Relaxed structures: P-4m2 InGaSb2(100) [zincblende (110)] on R-3m Sb2Te3(0001)

6 cells of InGaSb2(100) on 10 of Sb2Te3(0001), with [011] along [10-10]; the film is strained by −2.0% and −4.9% in the plane and +2.9% along its normal. The learned potential PET-MAD placed the film on the substrate, for up to three pairs of terminations. DFT then relaxed up to 6 Å on each side of the interface, with the rest of the substrate held and the rest of the film rigid, and the same atoms of each slab alone.

The strained slab of P-4m2 InGaSb2(100) [zincblende (110)] alone (30 Ga, 30 In and 60 Sb atoms), relaxed in r2SCAN+rVV10:
120
Lattice="0 7.4168 0 -21.4103 0 0 0 0 34.56" pbc="T T F"
Sb -20.277 0.864 6.675
Sb -9.572 0.864 6.675
Sb -13.14 3.336 6.675
Sb -2.435 3.336 6.675
Sb -16.709 5.809 6.675
Sb -6.003 5.809 6.675
In -17.619 0.883 7.405
In -6.914 0.884 7.405
In -21.188 3.356 7.405
In -10.483 3.356 7.405
In -14.051 5.828 7.405
In -3.346 5.828 7.405
Ga -20.891 0.057 9.144
Ga -10.186 0.057 9.144
Ga -13.754 2.529 9.144
Ga -3.049 2.529 9.143
Ga -17.322 5.001 9.143
Ga -6.617 5.002 9.144
Sb -12.828 0.066 9.243
Sb -2.123 0.066 9.243
Sb -16.396 2.538 9.243
Sb -5.691 2.538 9.243
Sb -19.964 5.01 9.243
Sb -9.259 5.011 9.243
Sb -20.132 1.1 11.489
Sb -9.427 1.1 11.489
In -17.371 1.263 11.522
In -6.666 1.264 11.522
Sb -12.995 3.573 11.489
Sb -2.29 3.572 11.489
In -20.939 3.736 11.522
In -10.234 3.736 11.522
Sb -16.564 6.045 11.489
Sb -5.858 6.045 11.489
In -13.803 6.208 11.522
In -3.097 6.208 11.522
Ga -20.918 0.013 13.794
Ga -10.213 0.013 13.794
Sb -12.839 0.052 13.793
Sb -2.134 0.052 13.793
Sb -16.408 2.524 13.793
Ga -13.781 2.486 13.794
Sb -5.703 2.524 13.793
Ga -3.076 2.486 13.794
Sb -19.976 4.997 13.793
Ga -17.35 4.958 13.794
Sb -9.271 4.997 13.793
Ga -6.644 4.958 13.794
Sb -20.114 1.118 16.079
Sb -9.409 1.118 16.079
In -17.357 1.269 16.08
In -6.651 1.269 16.08
Sb -12.977 3.59 16.079
Sb -2.272 3.59 16.079
In -20.925 3.741 16.08
In -10.22 3.741 16.08
Sb -16.546 6.062 16.079
Sb -5.84 6.062 16.079
In -13.788 6.213 16.08
In -3.083 6.213 16.08
Ga -20.918 0.013 18.366
Ga -10.213 0.013 18.366
Sb -12.839 0.052 18.366
Sb -2.134 0.052 18.366
Sb -16.408 2.524 18.366
Ga -13.781 2.486 18.366
Sb -5.703 2.524 18.366
Ga -3.076 2.486 18.366
Sb -19.976 4.997 18.366
Ga -17.35 4.958 18.366
Sb -9.271 4.997 18.366
Ga -6.644 4.958 18.366
Sb -20.114 1.118 20.652
Sb -9.409 1.118 20.652
In -17.357 1.269 20.653
In -6.651 1.269 20.653
Sb -12.977 3.59 20.652
Sb -2.272 3.59 20.652
In -20.925 3.741 20.653
In -10.22 3.741 20.653
Sb -16.546 6.062 20.652
Sb -5.84 6.062 20.652
In -13.788 6.213 20.653
In -3.083 6.213 20.653
Ga -20.918 0.013 22.939
Ga -10.213 0.013 22.939
Sb -12.839 0.052 22.938
Sb -2.134 0.052 22.938
Sb -16.408 2.524 22.938
Ga -13.781 2.486 22.939
Sb -5.703 2.524 22.938
Ga -3.076 2.486 22.939
Sb -19.976 4.997 22.938
Ga -17.35 4.958 22.939
Sb -9.271 4.997 22.938
Ga -6.644 4.958 22.939
Sb -20.083 1.157 25.153
Sb -9.378 1.157 25.153
Sb -12.947 3.629 25.153
Sb -2.241 3.629 25.153
Sb -16.515 6.102 25.153
Sb -5.81 6.102 25.153
In -17.3 1.346 25.349
In -6.595 1.346 25.349
In -20.868 3.818 25.349
In -10.163 3.818 25.349
In -13.731 6.29 25.349
In -3.026 6.29 25.349
Ga -14.036 2.117 26.982
Ga -3.331 2.117 26.982
Ga -17.605 4.59 26.982
Ga -6.899 4.59 26.982
Ga -21.173 7.062 26.982
Ga -10.468 7.062 26.982
Sb -16.499 2.38 27.876
Sb -5.794 2.38 27.876
Sb -20.068 4.852 27.876
Sb -9.363 4.852 27.876
Sb -12.931 7.324 27.876
Sb -2.226 7.324 27.876

The interface (30 Ga, 30 In, 120 Sb and 90 Te atoms), relaxed in r2SCAN+rVV10:
270
Lattice="0 7.4168 0 -21.4103 0 0 0 0 67.2" pbc="T T F"
Te -21.406 0 7.302
Te -17.124 0 7.302
Te -12.842 0 7.302
Te -8.559 0 7.302
Te -4.277 0 7.302
Te -19.265 3.709 7.302
Te -14.982 3.709 7.302
Te -10.7 3.709 7.302
Te -6.418 3.709 7.302
Te -2.136 3.709 7.302
Sb -19.265 1.239 8.993
Sb -14.983 1.239 8.993
Sb -10.701 1.239 8.993
Sb -6.419 1.239 8.993
Sb -2.137 1.239 8.993
Sb -21.406 4.948 8.993
Sb -17.124 4.948 8.993
Sb -12.842 4.948 8.993
Sb -8.56 4.948 8.993
Sb -4.278 4.948 8.993
Te -17.126 2.474 10.965
Te -12.844 2.474 10.965
Te -8.562 2.474 10.965
Te -4.28 2.474 10.965
Te 0.002 2.474 10.965
Te -19.267 6.183 10.965
Te -14.985 6.183 10.965
Te -10.703 6.183 10.965
Te -6.421 6.183 10.965
Te -2.139 6.183 10.965
Sb -17.128 0 12.932
Sb -12.846 0 12.932
Sb -8.564 0 12.932
Sb -4.282 0 12.932
Sb 0 0 12.932
Sb -19.269 3.708 12.932
Sb -14.987 3.708 12.932
Sb -10.705 3.708 12.932
Sb -6.423 3.708 12.932
Sb -2.141 3.708 12.932
Te -19.269 1.236 14.634
Te -14.987 1.236 14.634
Te -10.705 1.236 14.634
Te -6.423 1.236 14.634
Te -2.141 1.236 14.634
Te -17.128 4.944 14.634
Te -12.846 4.944 14.634
Te -8.564 4.944 14.634
Te -4.282 4.944 14.634
Te 0 4.944 14.634
Te -17.128 2.472 17.663
Te -12.846 2.472 17.663
Te -8.564 2.472 17.663
Te -4.282 2.472 17.663
Te 0 2.472 17.663
Te -19.269 6.181 17.663
Te -14.987 6.181 17.663
Te -10.705 6.181 17.663
Te -6.423 6.181 17.663
Te -2.141 6.181 17.663
Sb -17.128 0 19.364
Sb -12.846 0 19.364
Sb -8.564 0 19.364
Sb -4.282 0 19.364
Sb 0 0 19.364
Sb -19.269 3.708 19.364
Sb -14.987 3.708 19.364
Sb -10.705 3.708 19.364
Sb -6.423 3.708 19.364
Sb -2.141 3.708 19.364
Te -19.269 1.236 21.337
Te -14.987 1.236 21.337
Te -10.705 1.236 21.337
Te -6.423 1.236 21.337
Te -2.141 1.236 21.337
Te -17.128 4.944 21.337
Te -12.846 4.944 21.337
Te -8.564 4.944 21.337
Te -4.282 4.944 21.337
Te 0 4.944 21.337
Sb -17.128 2.472 23.311
Sb -12.846 2.472 23.311
Sb -8.564 2.472 23.311
Sb -4.282 2.472 23.311
Sb 0 2.472 23.311
Sb -19.269 6.181 23.311
Sb -14.987 6.181 23.311
Sb -10.705 6.181 23.311
Sb -6.423 6.181 23.311
Sb -2.141 6.181 23.311
Te -17.128 0 25.012
Te -12.846 0 25.012
Te -8.564 0 25.012
Te -4.282 0 25.012
Te 0 0 25.012
Te -19.269 3.708 25.012
Te -14.987 3.708 25.012
Te -10.705 3.708 25.012
Te -6.423 3.708 25.012
Te -2.141 3.708 25.012
Te -19.269 1.236 28.041
Te -14.987 1.236 28.041
Te -10.705 1.236 28.041
Te -6.423 1.236 28.041
Te -2.141 1.236 28.041
Te -17.128 4.944 28.041
Te -12.846 4.944 28.041
Te -8.564 4.944 28.041
Te -4.282 4.944 28.041
Te 0 4.944 28.041
Sb -17.128 2.472 29.742
Sb -12.846 2.472 29.742
Sb -8.564 2.472 29.742
Sb -4.282 2.472 29.742
Sb 0 2.472 29.742
Sb -19.269 6.181 29.742
Sb -14.987 6.181 29.742
Sb -10.705 6.181 29.742
Sb -6.423 6.181 29.742
Sb -2.141 6.181 29.742
Te -17.114 0.003 31.719
Te -12.848 0.011 31.742
Te -19.264 3.727 31.685
Te -14.98 3.704 31.733
Te -6.437 3.691 31.722
Te -2.142 3.686 31.709
Te -4.289 7.404 31.725
Te -0.001 7.395 31.663
Te -10.706 3.708 31.758
Te -8.572 7.406 31.757
Sb -19.276 1.262 33.636
Sb -15.003 1.235 33.73
Sb -10.704 1.23 33.741
Sb -6.425 1.21 33.712
Sb -2.12 1.216 33.678
Sb -12.856 4.946 33.722
Sb -4.263 4.928 33.678
Sb -0.017 4.936 33.667
Sb -17.124 4.956 33.682
Sb -8.569 4.924 33.755
Te -4.214 2.421 35.348
Te -19.286 6.227 35.307
Te -21.4 2.472 35.381
Te -17.205 2.455 35.373
Te -12.864 2.49 35.425
Te -2.141 6.132 35.381
Te -15.018 6.173 35.438
Te -10.71 6.152 35.43
Te -6.378 6.152 35.42
Te -8.553 2.44 35.456
Sb -12.132 0.607 38.66
Sb -1.418 0.649 38.662
Sb -15.643 3.104 38.68
Sb -5.03 3.114 38.734
Sb -19.286 5.488 38.748
Sb -8.555 5.556 38.662
Ga -20.369 0.327 39.585
Ga -9.666 0.346 39.563
Ga -13.189 2.828 39.599
Ga -2.539 2.846 39.59
Ga -16.794 5.286 39.599
Ga -6.111 5.331 39.625
In -16.518 2.035 41.167
In -5.848 2.054 41.227
In -9.38 4.511 41.176
In -12.947 6.972 41.175
In -2.247 6.99 41.165
In -20.106 4.474 41.256
Sb -19.289 1.829 41.449
Sb -8.616 1.85 41.444
Sb -15.719 6.805 41.447
Sb -12.143 4.331 41.47
Sb -1.469 4.338 41.464
Sb -5.016 6.833 41.467
Sb -12.061 0.731 43.592
Sb -1.351 0.736 43.588
Sb -15.626 3.204 43.588
Sb -4.923 3.223 43.614
Sb -19.18 5.681 43.619
Sb -8.486 5.681 43.592
Ga -20.125 0.708 43.703
Ga -9.428 0.713 43.7
Ga -12.992 3.18 43.705
Ga -2.291 3.184 43.705
Ga -16.545 5.659 43.696
Ga -5.852 5.671 43.7
Sb -19.309 1.841 45.941
Sb -8.604 1.841 45.941
In -16.552 1.992 45.942
In -5.847 1.992 45.942
Sb -12.172 4.313 45.941
Sb -1.467 4.313 45.941
In -20.12 4.464 45.942
In -9.415 4.464 45.942
Sb -15.741 6.786 45.941
Sb -5.036 6.786 45.941
In -12.983 6.936 45.942
In -2.278 6.936 45.942
Ga -20.113 0.736 48.228
Ga -9.408 0.736 48.228
Sb -12.035 0.775 48.227
Sb -1.329 0.775 48.227
Sb -15.603 3.247 48.227
Ga -12.976 3.209 48.228
Sb -4.898 3.247 48.227
Ga -2.271 3.209 48.228
Sb -19.172 5.72 48.227
Ga -16.545 5.681 48.228
Sb -8.466 5.72 48.227
Ga -5.84 5.681 48.228
Sb -19.309 1.841 50.513
Sb -8.604 1.841 50.513
In -16.552 1.992 50.514
In -5.847 1.992 50.514
Sb -12.172 4.313 50.513
Sb -1.467 4.313 50.513
In -20.12 4.464 50.514
In -9.415 4.464 50.514
Sb -15.741 6.786 50.513
Sb -5.036 6.786 50.513
In -12.983 6.936 50.514
In -2.278 6.936 50.514
Ga -20.113 0.736 52.8
Ga -9.408 0.736 52.8
Sb -12.035 0.775 52.8
Sb -1.329 0.775 52.8
Sb -15.603 3.247 52.8
Ga -12.976 3.209 52.8
Sb -4.898 3.247 52.8
Ga -2.271 3.209 52.8
Sb -19.172 5.72 52.8
Ga -16.545 5.681 52.8
Sb -8.466 5.72 52.8
Ga -5.84 5.681 52.8
Sb -19.309 1.841 55.086
Sb -8.604 1.841 55.086
In -16.552 1.992 55.087
In -5.847 1.992 55.087
Sb -12.172 4.313 55.086
Sb -1.467 4.313 55.086
In -20.12 4.464 55.087
In -9.415 4.464 55.087
Sb -15.741 6.786 55.086
Sb -5.036 6.786 55.086
In -12.983 6.936 55.087
In -2.278 6.936 55.087
Ga -20.06 0.779 57.436
Sb -11.996 0.799 57.351
Ga -9.355 0.779 57.436
Sb -1.29 0.799 57.351
Sb -15.564 3.272 57.351
Ga -12.923 3.252 57.436
Sb -4.859 3.272 57.351
Ga -2.218 3.252 57.436
Sb -19.132 5.744 57.351
Ga -16.492 5.724 57.436
Sb -8.427 5.744 57.351
Ga -5.786 5.724 57.436
In -16.811 1.617 59.168
In -6.105 1.617 59.168
In -20.379 4.089 59.168
In -9.674 4.089 59.168
In -13.242 6.562 59.168
In -2.537 6.562 59.168
Sb -19.457 1.608 59.909
Sb -8.752 1.608 59.909
Sb -12.321 4.081 59.909
Sb -1.616 4.081 59.909
Sb -15.889 6.553 59.909
Sb -5.184 6.553 59.909

The strained slab of P-4m2 InGaSb2(100) [zincblende (110)] alone (30 Ga, 30 In and 60 Sb atoms), relaxed in r2SCAN+rVV10:
120
Lattice="0 7.4168 0 -21.4103 0 0 0 0 34.56" pbc="T T F"
Sb -12.132 0.616 6.67
Sb -1.425 0.613 6.668
Sb -15.701 3.087 6.669
Sb -4.993 3.086 6.67
Sb -19.268 5.557 6.668
Sb -8.562 5.56 6.67
Ga -20.375 0.344 7.588
Ga -9.672 0.345 7.589
Ga -13.241 2.818 7.588
Ga -2.533 2.815 7.588
Ga -16.808 5.289 7.588
Ga -6.102 5.288 7.588
In -16.532 2.026 9.165
In -5.826 2.025 9.165
In -20.099 4.497 9.165
In -9.395 4.498 9.166
In -12.963 6.971 9.165
In -2.257 6.969 9.165
Sb -19.298 1.854 9.443
Sb -8.593 1.855 9.444
Sb -12.162 4.327 9.444
Sb -1.456 4.325 9.443
Sb -15.73 6.799 9.443
Sb -5.024 6.798 9.444
Sb -12.06 0.735 11.571
Sb -1.355 0.733 11.571
Sb -15.628 3.206 11.571
Sb -4.923 3.206 11.571
Sb -19.197 5.678 11.571
Sb -8.491 5.679 11.571
Ga -20.131 0.71 11.685
Ga -9.426 0.711 11.685
Ga -12.994 3.183 11.685
Ga -2.289 3.182 11.685
Ga -16.562 5.655 11.685
Ga -5.857 5.654 11.685
Sb -19.311 1.84 13.918
Sb -8.606 1.84 13.918
In -16.554 1.991 13.919
In -5.849 1.991 13.919
Sb -12.174 4.313 13.918
Sb -1.469 4.313 13.918
In -20.122 4.464 13.919
In -9.417 4.464 13.919
Sb -15.743 6.785 13.918
Sb -5.038 6.785 13.918
In -12.985 6.936 13.919
In -2.28 6.936 13.919
Ga -20.115 0.736 16.205
Ga -9.41 0.736 16.205
Sb -12.037 0.774 16.204
Sb -1.331 0.774 16.204
Sb -15.605 3.247 16.204
Ga -12.979 3.208 16.205
Sb -4.9 3.247 16.204
Ga -2.273 3.208 16.205
Sb -19.174 5.719 16.204
Ga -16.547 5.68 16.205
Sb -8.468 5.719 16.204
Ga -5.842 5.68 16.205
Sb -19.311 1.84 18.49
Sb -8.606 1.84 18.49
In -16.554 1.991 18.491
In -5.849 1.991 18.491
Sb -12.174 4.313 18.49
Sb -1.469 4.313 18.49
In -20.122 4.464 18.491
In -9.417 4.464 18.491
Sb -15.743 6.785 18.49
Sb -5.038 6.785 18.49
In -12.985 6.936 18.491
In -2.28 6.936 18.491
Ga -20.115 0.736 20.777
Ga -9.41 0.736 20.777
Sb -12.037 0.774 20.777
Sb -1.331 0.774 20.777
Sb -15.605 3.247 20.777
Ga -12.979 3.208 20.777
Sb -4.9 3.247 20.777
Ga -2.273 3.208 20.777
Sb -19.174 5.719 20.777
Ga -16.547 5.68 20.777
Sb -8.468 5.719 20.777
Ga -5.842 5.68 20.777
Sb -19.311 1.84 23.063
Sb -8.606 1.84 23.063
In -16.554 1.991 23.064
In -5.849 1.991 23.064
Sb -12.174 4.313 23.063
Sb -1.469 4.313 23.063
In -20.122 4.464 23.064
In -9.417 4.464 23.064
Sb -15.743 6.785 23.063
Sb -5.038 6.785 23.063
In -12.985 6.936 23.064
In -2.28 6.936 23.064
Sb -11.998 0.799 25.327
Sb -1.292 0.799 25.327
Sb -15.566 3.271 25.327
Sb -4.861 3.271 25.327
Sb -19.134 5.743 25.327
Sb -8.429 5.743 25.327
Ga -20.062 0.779 25.412
Ga -9.357 0.779 25.412
Ga -12.925 3.251 25.412
Ga -2.22 3.251 25.412
Ga -16.494 5.723 25.412
Ga -5.788 5.723 25.412
In -16.812 1.617 27.145
In -6.107 1.617 27.145
In -20.381 4.089 27.145
In -9.676 4.089 27.145
In -13.244 6.561 27.145
In -2.539 6.561 27.145
Sb -19.459 1.608 27.886
Sb -8.754 1.608 27.886
Sb -12.323 4.08 27.886
Sb -1.618 4.08 27.886
Sb -15.891 6.552 27.886
Sb -5.186 6.552 27.886
